Relaxed structures from a DFT study of La in place of Hf paired with a vacancy of O at the 180° domain wall on (010) in polar orthorhombic (Pca21) HfO2

They can include metastable forms and reference structures, such as a clean host or a free molecule. Learned potentials proposed many of the starting structures, and made any amorphous part.

The defect with the wall at one place (Hf71LaO143, charge +1), relaxed in r2SCAN+rVV10:
215
Lattice="5.0433 5.2312 0 -5.0433 5.2312 0 -0.0006 0.0002 45.3435" pbc="T T T"
O -1.285 1.575 0.02
O 1.231 3.8 0.021
O -1.294 4.104 -0.004
O 3.749 4.104 -0.004
O -3.801 6.329 0.007
O 1.242 6.329 0.007
O -1.284 6.806 0.02
O 1.231 9.031 0.021
Hf 0.062 2.542 1.228
Hf -2.471 5.34 1.224
Hf 2.572 5.34 1.224
Hf 0.062 7.774 1.228
O 1.781 1.897 2.246
O -0.737 5.962 2.239
O 4.307 5.962 2.239
O 1.781 7.128 2.246
O -0.812 3.383 2.836
O -3.331 4.477 2.835
O 1.712 4.477 2.834
O -0.812 8.614 2.836
Hf -2.535 2.773 3.888
Hf 2.508 2.773 3.888
Hf -0.015 5.086 3.882
Hf -0.015 10.317 3.882
O -1.26 1.414 4.87
O -3.781 6.437 4.87
O 1.262 6.437 4.87
O -1.26 6.646 4.87
O 1.266 3.83 5.248
O -1.254 4.021 5.247
O 3.789 4.021 5.247
O 1.266 9.061 5.248
Hf 0.007 2.45 6.218
Hf -2.516 5.394 6.22
Hf 2.527 5.394 6.22
Hf 0.007 7.682 6.218
O 1.824 1.915 7.215
O -0.696 5.925 7.214
O 4.347 5.925 7.214
O 1.824 7.146 7.215
O -0.685 3.304 7.919
O -3.205 4.53 7.919
O 1.838 4.531 7.919
O -0.685 8.536 7.919
Hf -2.499 2.771 8.89
Hf 2.545 2.771 8.89
Hf 0.022 5.059 8.888
Hf 0.022 10.291 8.888
O -1.242 1.393 9.887
O -3.763 6.431 9.888
O 1.28 6.431 9.888
O -1.243 6.624 9.887
O 1.293 3.804 10.263
O -1.227 4.019 10.262
O 3.816 4.019 10.262
O 1.294 9.036 10.263
Hf 0.016 2.447 11.221
Hf -2.507 5.368 11.227
Hf 2.536 5.368 11.227
Hf 0.016 7.678 11.221
O 1.727 1.825 12.309
O -0.791 5.991 12.311
O 4.252 5.99 12.312
O 1.728 7.056 12.308
O -0.683 3.332 12.88
O -3.199 4.483 12.889
O 1.843 4.483 12.888
O -0.682 8.564 12.88
Hf -2.389 2.674 13.875
Hf -4.924 5.114 13.882
Hf 0.118 5.113 13.881
Hf -2.388 7.906 13.874
O -1.251 1.421 15.124
O 1.329 3.64 15.109
O -1.188 4.12 15.124
O 3.854 4.12 15.123
O -1.25 6.653 15.123
O 1.327 8.87 15.11
O -3.777 6.338 15.155
O 1.268 6.337 15.152
Hf -0.017 2.651 16.299
Hf -2.55 5.087 16.304
Hf 2.493 5.088 16.301
Hf -0.018 7.881 16.299
O -1.755 3.272 17.341
O -4.272 4.443 17.348
O 0.776 4.439 17.348
O -1.753 8.505 17.343
O 0.808 1.81 17.96
O -1.708 5.908 17.955
O 3.339 5.909 17.955
O 0.814 7.036 17.952
Hf 0.041 0.088 18.965
Hf 0.045 5.315 18.966
Hf -2.48 7.632 18.962
Hf 2.568 7.619 18.96
O 1.31 3.756 19.984
O -1.213 3.941 19.974
O 1.306 8.985 19.97
O -1.218 9.191 19.977
O -1.245 1.329 20.376
O -3.764 6.371 20.363
O 1.283 6.368 20.351
O -1.242 6.562 20.352
Hf 0.038 2.7 21.308
Hf -2.491 4.983 21.278
Hf 2.559 5 21.315
Hf 0.035 7.937 21.286
O -1.786 3.239 22.329
O 0.738 4.457 22.31
O -1.786 8.467 22.308
O 0.741 9.689 22.32
O -1.795 5.84 23.001
O 0.744 7.086 22.994
O 0.694 1.848 23.053
O 3.242 5.829 23.094
Hf 0.003 5.346 23.935
Hf 0.05 0.055 23.997
Hf -2.476 7.564 23.956
Hf 2.561 7.599 23.992
O 1.318 3.764 24.931
O -1.213 3.923 25.001
O 1.295 8.963 24.991
O -1.221 9.106 24.977
O -3.72 6.304 25.348
O 1.269 6.371 25.303
O -1.211 6.588 25.351
O 3.8 6.475 25.558
Hf 2.453 4.922 26.168
Hf 0.075 2.718 26.334
Hf -2.395 5.007 26.365
Hf 0.092 7.929 26.357
O 0.812 4.465 27.326
O -3.896 4.188 27.45
O -1.543 3.168 27.505
O 3.5 3.67 27.532
O 1.015 1.895 27.856
O -1.629 6.072 27.937
O 1.034 6.919 27.919
La -0.123 0.156 28.924
Hf -0.007 5.406 29.062
Hf -2.546 7.748 29.135
Hf 2.341 7.95 29.147
O 1.1 3.865 30
O -1.408 4.193 30.079
O 3.556 4.046 30.204
O 1.125 9.085 30.214
O -1.442 1.575 30.31
O 1.159 6.509 30.415
O -1.294 6.699 30.398
O 1.244 1.385 30.506
Hf -0.122 2.84 31.442
Hf -2.629 5.177 31.498
Hf 2.368 5.154 31.491
Hf -0.157 8.068 31.54
O -1.913 3.394 32.434
O 0.588 4.599 32.404
O 3.116 3.395 32.504
O -4.439 4.617 32.461
O 0.615 1.998 33.14
O -1.859 6.032 33.129
O 3.175 6.029 33.096
O 0.657 7.19 33.139
Hf 2.455 7.762 34.148
Hf -0.082 0.244 34.156
Hf -0.073 5.461 34.161
Hf -2.614 7.75 34.18
O 1.167 3.909 35.095
O -1.349 4.084 35.095
O 3.693 4.088 35.107
O 1.174 9.131 35.095
O 1.185 1.287 35.505
O -1.339 1.466 35.488
O 1.192 6.52 35.494
O -1.328 6.684 35.498
Hf -0.08 2.848 36.49
Hf -2.599 5.124 36.486
Hf 2.445 5.132 36.487
Hf -0.073 8.08 36.483
O -1.902 3.365 37.444
O 3.139 3.364 37.443
O -4.42 4.601 37.447
O 0.62 4.603 37.444
O 0.631 1.982 38.161
O -1.889 5.982 38.161
O 3.161 5.986 38.158
O 0.635 7.212 38.157
Hf -0.06 0.222 39.161
Hf -0.063 5.454 39.159
Hf -2.582 7.74 39.157
Hf 2.46 7.739 39.159
O 1.196 3.885 40.118
O -1.324 4.071 40.118
O 3.719 4.072 40.118
O 1.196 9.115 40.12
O 1.209 1.261 40.501
O -1.314 1.463 40.501
O 1.209 6.492 40.499
O -1.314 6.695 40.5
Hf -0.04 2.819 41.494
Hf -2.563 5.13 41.489
Hf 2.48 5.13 41.489
Hf -0.041 8.05 41.495
O -1.779 3.419 42.526
O 3.264 3.419 42.526
O -4.298 4.529 42.526
O 0.745 4.529 42.526
O 0.683 1.945 43.132
O -1.834 6.003 43.126
O 3.209 6.003 43.127
O 0.683 7.176 43.132
Hf -0.11 0.131 44.15
Hf 2.422 2.563 44.154
Hf -0.11 5.362 44.15
Hf 2.422 7.795 44.154

The defect with the wall at one place (Hf71LaO143, charge +1), relaxed in r2SCAN+rVV10:
215
Lattice="5.0433 5.2312 0 -5.0433 5.2312 0 -0.0006 0.0002 45.3435" pbc="T T T"
O 1.245 3.767 0.018
O -1.277 4.089 0.016
O 3.767 4.09 0.019
O 1.245 8.998 0.017
Hf 0.007 2.531 1.167
Hf -2.515 5.325 1.168
Hf 2.525 5.326 1.165
Hf 0.005 7.76 1.167
O 1.731 1.89 2.227
O -0.784 5.957 2.218
O 4.248 5.966 2.229
O 1.733 7.125 2.223
O -0.81 3.361 2.833
O -3.331 4.487 2.831
O 1.711 4.492 2.828
O -0.812 8.593 2.833
Hf -2.552 2.763 3.829
Hf 2.483 2.77 3.832
Hf -0.035 5.085 3.832
Hf -0.038 10.314 3.826
O -1.301 6.644 4.849
O -1.288 1.413 4.88
O -3.825 6.432 4.86
O 1.226 6.44 4.858
O 1.257 3.822 5.228
O -1.259 4.024 5.24
O 3.786 4.037 5.245
O 1.262 9.056 5.228
Hf -0.013 2.457 6.177
Hf -2.55 5.384 6.162
Hf 2.503 5.406 6.184
Hf -0.015 7.699 6.165
O 1.804 1.901 7.188
O -0.75 5.948 7.178
O 1.789 7.157 7.205
O 4.271 5.971 7.307
O -0.694 3.288 7.917
O -3.206 4.519 7.923
O 1.798 4.524 7.872
O -0.684 8.55 7.908
Hf 2.558 2.774 8.811
Hf -0.023 5.09 8.793
Hf -2.499 2.778 8.872
Hf 0.033 10.293 8.906
O 1.272 6.443 9.783
O -3.772 6.491 9.842
O -1.244 6.662 9.863
O -1.23 1.374 10.226
O 1.281 3.861 10.181
O -1.229 4.036 10.199
O 3.796 4.074 10.291
O 1.286 9.045 10.268
Hf 2.351 5.349 11.138
Hf 0.093 2.606 11.187
Hf -2.471 5.388 11.203
Hf 0.028 7.641 11.243
O -0.615 5.798 12.143
O 1.838 7.04 12.241
O 1.625 1.725 12.307
O -3.018 4.418 12.847
O -0.837 8.426 12.82
O 1.808 4.447 12.867
O -0.671 3.024 12.963
La 5.018 5.208 13.775
Hf -2.575 2.761 13.999
Hf 2.48 2.762 14.012
Hf -0.033 5.044 13.974
O 1.223 6.42 14.889
O -1.256 6.588 14.85
O -3.736 6.54 15.027
O -1.356 1.473 15.053
O 1.189 3.867 15.292
O -1.304 4.022 15.273
O 1.233 9.062 15.313
O 3.67 3.914 15.358
Hf -2.547 5.393 16.335
Hf 2.488 5.394 16.33
Hf -0.049 7.687 16.302
Hf -0.026 2.465 16.356
O 1.788 1.921 17.331
O -0.732 5.917 17.257
O 4.318 5.909 17.289
O 1.765 7.15 17.282
O -0.771 3.327 17.996
O -3.269 4.532 17.998
O 1.761 4.528 17.997
O -0.734 8.532 18.006
Hf -2.586 2.778 19
Hf 2.478 2.787 19.018
Hf -0.054 5.069 19.004
Hf -0.046 10.291 19.006
O -1.305 1.394 19.943
O 1.217 6.453 19.95
O -1.3 6.62 19.946
O -3.825 6.451 19.959
O -1.316 4.005 20.35
O 1.202 3.847 20.352
O 3.732 4.008 20.36
O 1.209 9.069 20.353
Hf -0.051 2.447 21.329
Hf -2.57 5.399 21.333
Hf 2.473 5.404 21.332
Hf -0.048 7.678 21.335
O 1.782 1.93 22.299
O -0.741 5.922 22.299
O 4.3 5.924 22.3
O 1.78 7.16 22.299
O -0.743 3.31 23.015
O -3.266 4.541 23.016
O 1.78 4.542 23.017
O -0.741 8.54 23.018
Hf -2.566 2.783 24.007
Hf 2.476 2.782 24.006
Hf -0.045 5.068 24.006
Hf -0.046 10.301 24.007
O -1.303 1.405 24.977
O -3.825 6.447 24.977
O 1.219 6.447 24.976
O -1.303 6.635 24.976
O 1.213 3.824 25.357
O -1.308 4.028 25.357
O 3.735 4.028 25.357
O 1.214 9.055 25.357
Hf -0.058 2.465 26.342
Hf -2.58 5.387 26.341
Hf 2.463 5.387 26.341
Hf -0.059 7.697 26.341
O 1.674 1.861 27.39
O -0.848 5.992 27.39
O 4.195 5.992 27.39
O 1.674 7.092 27.39
O -0.772 3.343 27.987
O -3.293 4.51 27.986
O 1.75 4.51 27.986
O -0.771 8.574 27.987
Hf -2.499 2.709 29.003
Hf 2.545 2.709 29.003
Hf 0.024 5.145 29.002
Hf 0.024 10.376 29.002
O -1.318 1.465 30.219
O 1.211 3.691 30.217
O -1.311 4.165 30.216
O 3.732 4.165 30.216
O -3.84 6.391 30.218
O 1.203 6.391 30.218
O -1.318 6.696 30.219
O 1.211 8.922 30.217
Hf -0.129 2.71 31.423
Hf -2.649 5.147 31.423
Hf 2.394 5.147 31.423
Hf -0.129 7.942 31.424
O -1.854 3.346 32.447
O 3.189 3.346 32.447
O 0.667 4.513 32.446
O 0.667 9.744 32.446
O 0.734 1.867 33.044
O -1.787 5.992 33.044
O 3.256 5.992 33.045
O 0.734 7.098 33.044
Hf -0.052 0.158 34.085
Hf -0.052 5.389 34.085
Hf -2.574 7.7 34.085
Hf 2.47 7.7 34.085
O 1.2 3.827 35.078
O -1.321 4.032 35.078
O 3.722 4.032 35.078
O 1.2 9.058 35.078
O -1.331 1.411 35.456
O -3.853 6.449 35.456
O 1.19 6.449 35.456
O -1.331 6.642 35.456
Hf -0.064 2.784 36.421
Hf -2.586 5.075 36.421
Hf 2.458 5.075 36.421
Hf -0.064 8.016 36.421
O -1.877 3.322 37.425
O 3.166 3.322 37.425
O 0.645 4.538 37.425
O 0.644 9.769 37.425
O 0.632 1.929 38.129
O -1.89 5.93 38.129
O 3.153 5.93 38.129
O 0.632 7.161 38.129
Hf -0.071 0.171 39.093
Hf -0.071 5.402 39.093
Hf -2.593 7.689 39.093
Hf 2.45 7.689 39.093
O 1.2 3.834 40.101
O -1.322 4.026 40.101
O 3.721 4.026 40.101
O 1.2 9.065 40.101
O -1.34 1.424 40.474
O -3.862 6.435 40.474
O 1.181 6.435 40.474
O -1.34 6.656 40.474
Hf -0.054 2.773 41.432
Hf -2.575 5.085 41.431
Hf 2.468 5.086 41.432
Hf -0.053 8.005 41.431
O -1.752 3.405 42.53
O -4.274 4.455 42.529
O 0.77 4.454 42.53
O -1.752 8.636 42.53
O 0.65 1.887 43.096
O -1.872 5.972 43.095
O 3.172 5.972 43.096
O 0.651 7.119 43.095
Hf 2.365 2.53 44.084
Hf -0.157 5.329 44.084
Hf 4.887 5.327 44.086
Hf 2.367 7.762 44.085
O -1.357 1.556 45.332
O -3.88 6.301 45.333
O 1.163 6.302 45.33
O -1.359 6.788 45.331

The defect with the wall at one place (Hf71LaO143, charge +1), relaxed in r2SCAN+rVV10:
215
Lattice="5.0433 5.2312 0 -5.0433 5.2312 0 -0.0006 0.0002 45.3435" pbc="T T T"
O -1.291 1.552 0.007
O 1.254 3.776 0.022
O -1.291 6.783 0.007
O 1.253 9.007 0.022
Hf 0.065 2.517 1.203
Hf -2.47 5.314 1.198
Hf 2.573 5.314 1.198
Hf 0.065 7.748 1.203
O 1.785 1.871 2.232
O -0.731 5.932 2.224
O 4.312 5.933 2.224
O 1.785 7.103 2.231
O -0.791 3.348 2.829
O -3.309 4.458 2.829
O 1.735 4.458 2.829
O -0.791 8.579 2.829
Hf -2.524 2.746 3.864
Hf 2.519 2.746 3.864
Hf -0.004 5.059 3.858
Hf -0.004 10.29 3.858
O -1.254 1.385 4.858
O -3.775 6.411 4.859
O 1.268 6.411 4.858
O -1.254 6.616 4.858
O 1.281 3.801 5.237
O -1.239 3.993 5.236
O 3.804 3.993 5.237
O 1.281 9.033 5.237
Hf 0.017 2.423 6.194
Hf -2.506 5.365 6.197
Hf 2.537 5.365 6.197
Hf 0.017 7.654 6.194
O -0.688 5.899 7.203
O 4.355 5.899 7.205
O -3.212 7.114 7.205
O 1.832 7.115 7.204
O -0.669 3.273 7.908
O -3.187 4.503 7.909
O 1.855 4.503 7.907
O -0.668 8.505 7.908
Hf -2.482 2.742 8.867
Hf 2.561 2.742 8.867
Hf 0.037 5.03 8.864
Hf 0.039 10.262 8.866
O -1.23 1.364 9.882
O -3.751 6.4 9.883
O 1.292 6.401 9.875
O -1.232 6.595 9.877
O 1.313 3.77 10.249
O -1.206 3.992 10.252
O 3.836 3.995 10.252
O 1.314 9.002 10.251
Hf 0.031 2.42 11.202
Hf -2.491 5.337 11.207
Hf 2.546 5.34 11.204
Hf 0.03 7.649 11.199
O -0.792 5.971 12.306
O 4.232 5.982 12.326
O -3.326 7.005 12.317
O 1.722 7.015 12.306
O -0.665 3.305 12.869
O -3.18 4.44 12.873
O 1.852 4.442 12.863
O -0.666 8.544 12.861
Hf -4.894 5.086 13.848
Hf -2.369 7.888 13.848
Hf -2.361 2.632 13.852
Hf 0.141 5.085 13.858
O 1.366 3.618 15.104
O -1.16 4.092 15.114
O 3.884 4.113 15.105
O -3.778 6.307 15.15
O 1.277 6.303 15.131
O -1.247 6.631 15.105
O 1.359 8.837 15.096
O -1.257 1.41 15.164
Hf 0.011 2.634 16.293
Hf -2.539 5.055 16.262
Hf 2.526 5.082 16.299
Hf -0.001 7.855 16.264
O 0.805 4.416 17.331
O -1.723 8.497 17.324
O -1.713 3.268 17.372
O -4.236 4.411 17.35
O -1.689 5.907 17.897
O 0.856 7.013 17.894
O 0.799 1.78 17.961
O 3.339 5.877 18.018
Hf 0.014 5.309 18.899
Hf -2.455 7.586 18.92
Hf -4.979 5.251 18.968
Hf 2.574 7.606 18.97
O 1.325 3.733 19.934
O -1.21 3.947 20.015
O 1.293 8.919 20.007
O -1.217 9.126 19.979
O -3.715 6.272 20.303
O 1.264 6.329 20.251
O -1.206 6.603 20.302
O 3.795 6.494 20.532
Hf 2.454 4.928 21.163
Hf 0.087 2.704 21.323
Hf -2.401 5.023 21.354
Hf 0.092 7.892 21.36
O 0.855 4.416 22.34
O -1.485 3.161 22.527
O -3.849 4.149 22.479
O -1.507 8.895 22.525
O 1.077 1.835 22.801
O -1.547 6.098 22.876
O 1.127 6.859 22.861
La -0.121 0.157 23.904
Hf 0.015 5.392 24.04
Hf -2.536 7.754 24.109
Hf 2.348 7.955 24.118
O 1.107 3.852 24.988
O -1.402 4.203 25.064
O 3.558 4.054 25.188
O 1.126 9.081 25.2
O -1.438 1.577 25.298
O 1.159 6.507 25.387
O -1.291 6.706 25.365
O 1.247 1.381 25.479
Hf -0.121 2.837 26.424
Hf -2.63 5.177 26.476
Hf 2.371 5.159 26.473
Hf -0.157 8.068 26.519
O -1.91 3.396 27.418
O -4.438 4.617 27.445
O 0.59 4.601 27.385
O 3.117 3.398 27.486
O 0.618 1.997 28.121
O -1.855 6.036 28.107
O 3.176 6.03 28.08
O 0.66 7.19 28.118
Hf -0.081 0.244 29.138
Hf -0.073 5.462 29.139
Hf 2.455 7.762 29.128
Hf -2.613 7.749 29.159
O 1.167 3.91 30.075
O -1.349 4.083 30.076
O 3.694 4.087 30.089
O 1.175 9.132 30.076
O 1.185 1.289 30.488
O -1.34 1.465 30.472
O 1.191 6.521 30.476
O -1.329 6.681 30.48
Hf -0.081 2.849 31.47
Hf -2.6 5.122 31.466
Hf 2.443 5.13 31.466
Hf -0.075 8.081 31.463
O -1.911 3.359 32.42
O 3.129 3.358 32.419
O -4.429 4.605 32.423
O 0.611 4.607 32.42
O 0.625 1.985 33.148
O -1.895 5.977 33.148
O 3.154 5.98 33.145
O 0.628 7.215 33.144
Hf -0.057 0.226 34.142
Hf -0.059 5.458 34.141
Hf -2.579 7.732 34.138
Hf 2.464 7.731 34.141
O 1.2 3.897 35.081
O -1.32 4.056 35.081
O 3.723 4.056 35.081
O 1.2 9.127 35.082
O 1.21 1.28 35.492
O -1.313 1.439 35.493
O 1.21 6.511 35.491
O -1.313 6.671 35.492
Hf -0.051 2.835 36.462
Hf -2.574 5.111 36.459
Hf 2.469 5.11 36.459
Hf -0.052 8.066 36.462
O -1.881 3.351 37.43
O 3.162 3.351 37.43
O -4.401 4.589 37.431
O 0.642 4.589 37.43
O 0.642 1.971 38.15
O -1.878 5.964 38.15
O 3.165 5.964 38.15
O 0.642 7.202 38.15
Hf -0.049 0.208 39.135
Hf -0.049 5.439 39.135
Hf -2.569 7.722 39.133
Hf 2.474 7.722 39.133
O 1.214 3.869 40.107
O -1.306 4.054 40.106
O 3.737 4.054 40.106
O 1.214 9.1 40.107
O -1.305 1.448 40.488
O -3.826 6.475 40.488
O 1.217 6.474 40.488
O -1.305 6.679 40.488
Hf -0.027 2.802 41.47
Hf -2.55 5.112 41.463
Hf 2.493 5.112 41.463
Hf -0.027 8.033 41.47
O -1.758 3.409 42.519
O 3.285 3.409 42.519
O -4.276 4.505 42.518
O 0.768 4.505 42.518
O 0.687 1.927 43.119
O -1.829 5.989 43.11
O 3.214 5.989 43.11
O 0.687 7.158 43.119
Hf 2.426 2.544 44.129
Hf -0.111 5.343 44.122
Hf 4.932 5.343 44.122
Hf 2.426 7.775 44.129
O -1.274 4.082 45.33
O 3.769 4.082 45.33
O -3.807 6.306 45.334
O 1.236 6.306 45.334

The defect with the wall at one place (Hf71LaO143, charge +1), relaxed in r2SCAN+rVV10:
215
Lattice="5.0433 5.2312 0 -5.0433 5.2312 0 -0.0006 0.0002 45.3435" pbc="T T T"
O -1.294 1.559 0.002
O 1.234 3.783 0
O -1.285 4.092 0.016
O 3.758 4.092 0.016
O -3.818 6.316 0.009
O 1.225 6.316 0.009
O -1.294 6.79 0.002
O 1.234 9.014 0
Hf 0.037 2.547 1.213
Hf -2.478 5.34 1.216
Hf 2.565 5.34 1.216
Hf 0.037 7.778 1.213
O 1.765 1.917 2.236
O -0.759 5.983 2.24
O 4.284 5.983 2.24
O 1.765 7.148 2.236
O -0.829 3.396 2.837
O -3.353 4.503 2.837
O 1.691 4.503 2.837
O -0.829 8.627 2.837
Hf -2.569 2.795 3.877
Hf 2.475 2.795 3.877
Hf -0.046 5.104 3.88
Hf -0.046 10.335 3.88
O -1.302 1.437 4.872
O -3.824 6.466 4.872
O 1.219 6.466 4.872
O -1.302 6.668 4.872
O 1.23 3.856 5.251
O -1.293 4.048 5.251
O 3.751 4.047 5.251
O 1.23 9.088 5.251
Hf -0.041 2.482 6.217
Hf -2.562 5.425 6.216
Hf 2.482 5.425 6.216
Hf -0.04 7.713 6.217
O 1.78 1.953 7.214
O -0.742 5.957 7.215
O 4.301 5.956 7.215
O 1.78 7.184 7.215
O -0.741 3.335 7.932
O -3.264 4.577 7.932
O 1.78 4.577 7.932
O -0.741 8.566 7.933
Hf -2.574 2.82 8.894
Hf 2.469 2.82 8.893
Hf -0.052 5.094 8.895
Hf -0.052 10.325 8.895
O 1.198 1.263 9.878
O -1.323 1.423 9.878
O 1.198 6.494 9.88
O -1.324 6.654 9.879
O 1.214 3.875 10.285
O -1.308 4.043 10.285
O 3.735 4.042 10.286
O 1.215 9.107 10.287
Hf -0.06 2.484 11.22
Hf -2.581 5.437 11.22
Hf 2.462 5.435 11.221
Hf -0.06 7.715 11.223
O 1.764 1.959 12.229
O -0.758 5.965 12.231
O 4.288 5.963 12.228
O 1.766 7.19 12.231
O -0.746 3.342 12.949
O -3.264 4.592 12.955
O 1.781 4.587 12.951
O -0.736 8.565 12.955
Hf -2.577 2.834 13.894
Hf 2.466 2.819 13.902
Hf -0.056 5.096 13.9
Hf -0.054 10.336 13.9
O 1.188 1.262 14.906
O -1.331 1.444 14.887
O 1.191 6.5 14.906
O -1.333 6.655 14.913
O 1.211 3.867 15.285
O -1.307 4.062 15.308
O 3.735 4.053 15.292
O 1.218 9.103 15.313
Hf -0.079 2.501 16.236
Hf 2.462 5.44 16.215
Hf -0.06 7.718 16.222
Hf -2.598 5.426 16.253
O 4.251 5.989 17.24
O 1.697 1.934 17.267
O -0.826 6.019 17.315
O 1.708 7.161 17.315
O 1.747 4.573 17.895
O -0.734 8.609 17.926
O -0.787 3.366 17.974
O -3.25 4.593 18.004
Hf 2.55 2.804 18.838
Hf -0.019 5.088 18.904
Hf -0.059 10.377 18.908
Hf -2.58 2.793 18.954
O -1.305 1.453 19.932
O -3.858 6.451 20.028
O -1.322 6.698 20.035
O 1.263 3.752 20.117
O 1.187 6.41 20.101
O 3.7 4.167 20.215
O 1.147 9.004 20.301
O -1.267 4.098 20.395
Hf 0.013 2.531 21.221
Hf -2.603 5.372 21.323
Hf -0.159 7.751 21.341
Hf 2.345 5.267 21.369
O 0.794 4.268 22.419
O -1.397 1.477 22.514
O 1.324 1.646 22.552
O -1.421 8.896 22.601
O -1.29 6.243 22.666
O 1.121 6.821 22.735
O -3.107 4.099 22.769
La -4.992 5.25 23.886
Hf 0.075 5.328 24.016
Hf -2.427 7.717 24.069
Hf 2.468 7.735 24.068
O -1.293 4.039 24.905
O 1.228 3.751 24.971
O 3.692 3.948 25.185
O 1.26 8.874 25.248
O 1.32 6.364 25.268
O -1.175 6.601 25.288
O -1.278 1.428 25.376
O -3.651 6.506 25.41
Hf 0.021 2.725 26.396
Hf -2.526 5.025 26.425
Hf 2.513 5.076 26.453
Hf -0.077 7.963 26.511
O 0.698 4.53 27.34
O -1.762 3.314 27.388
O -4.322 4.532 27.428
O -1.817 8.56 27.481
O -1.741 5.964 28.032
O 0.735 1.901 28.091
O 3.275 5.939 28.089
O 0.796 7.093 28.071
Hf 0.015 0.153 29.124
Hf 0.025 5.372 29.098
Hf -2.518 7.659 29.14
Hf 2.562 7.679 29.105
O 1.257 3.825 30.048
O -1.259 4.009 30.05
O 3.784 4.007 30.076
O 1.266 9.044 30.057
O 1.281 6.441 30.444
O -1.236 6.599 30.441
O -1.244 1.39 30.459
O -3.766 6.438 30.465
Hf 2.526 5.056 31.449
Hf 0.008 8.002 31.443
Hf 0.005 2.779 31.453
Hf -2.514 5.042 31.452
O -1.825 3.288 32.405
O -4.348 4.531 32.406
O 0.691 4.538 32.402
O -1.834 8.514 32.401
O 0.701 1.912 33.128
O -1.818 5.915 33.125
O 3.225 5.914 33.128
O 0.706 7.142 33.124
Hf 0.008 0.158 34.127
Hf 0.007 5.392 34.127
Hf -2.515 7.67 34.127
Hf 2.528 7.668 34.13
O 1.257 3.833 35.069
O -1.265 3.999 35.07
O 3.779 3.999 35.07
O 1.257 9.063 35.072
O -1.253 1.38 35.478
O -3.776 6.451 35.477
O 1.268 6.452 35.477
O -1.253 6.612 35.476
Hf -0.001 2.78 36.453
Hf -2.522 5.055 36.455
Hf 2.521 5.054 36.455
Hf -0.001 8.011 36.454
O -1.832 3.299 37.424
O -4.355 4.538 37.424
O 0.688 4.538 37.423
O -1.833 8.53 37.424
O 0.685 1.919 38.141
O -1.838 5.921 38.141
O 3.205 5.92 38.142
O 0.685 7.15 38.141
Hf -0.017 0.162 39.131
Hf -0.017 5.393 39.13
Hf -2.539 7.681 39.132
Hf 2.504 7.681 39.132
O 1.238 3.827 40.105
O -1.284 4.018 40.105
O 3.759 4.018 40.105
O 1.238 9.059 40.105
O -1.279 1.409 40.484
O -3.801 6.437 40.483
O 1.242 6.436 40.484
O -1.279 6.64 40.484
Hf -0.011 2.771 41.468
Hf -2.532 5.079 41.471
Hf 2.511 5.079 41.471
Hf -0.011 8.002 41.468
O -1.743 3.375 42.522
O -4.267 4.475 42.522
O 0.777 4.475 42.522
O -1.743 8.606 42.522
O 0.697 1.891 43.114
O -1.827 5.959 43.118
O 3.216 5.959 43.118
O 0.697 7.122 43.114
Hf 2.414 2.535 44.131
Hf -0.101 5.328 44.134
Hf 4.942 5.328 44.134
Hf 2.414 7.766 44.131
